Relaxed point defects in Pd7Mn (Fm-3m)

Each is one defect in a periodic cell, named by the atoms that it adds and removes. Nearby atoms may have rearranged, and its site needn't be the most stable one. Unless it was free, the lattice is the bulk crystal's, which may come from another functional.

One interstitial H atom (HMn4Pd28, net moment 27.7 μB), relaxed in r2SCAN with the lattice free:
33
Lattice="0 0 -7.8343 7.8343 0 0 7.8343 -7.8343 -7.8343" pbc="T T T"
Pd 7.82 -5.892 -13.701
Pd 11.74 -5.892 -13.701
Pd 7.811 -3.944 -11.753
Pd 9.78 -5.892 -11.746
Pd 13.697 -5.892 -11.744
Mn 11.745 -3.94 -11.749
Pd 9.78 -7.829 -9.784
Pd 7.817 -5.892 -9.784
Pd 11.743 -5.892 -9.784
Pd 9.78 -3.954 -9.784
Pd 5.863 -3.937 -9.784
Pd 3.926 -1.974 -9.784
Pd 7.8 -1.974 -9.784
H 9.78 -1.974 -9.784
Pd 9.78 -5.892 -7.821
Pd 13.697 -5.892 -7.824
Mn 7.815 -3.94 -7.819
Pd 11.749 -3.944 -7.814
Pd 5.863 -1.974 -7.821
Pd 9.78 -1.974 -7.804
Mn 3.911 -0.009 -7.819
Pd 7.811 -0.005 -7.814
Pd 5.863 -3.934 -5.867
Pd 9.78 -3.937 -5.867
Pd 3.908 -1.974 -5.867
Pd 7.817 -1.974 -5.867
Pd 1.946 -0.012 -5.867
Pd 5.863 -0.015 -5.867
Pd 5.863 -1.974 -3.912
Pd 9.78 -1.974 -3.93
Pd 3.915 -0.005 -3.919
Mn 7.815 -0.009 -3.915
Pd 5.863 -0.012 -1.95
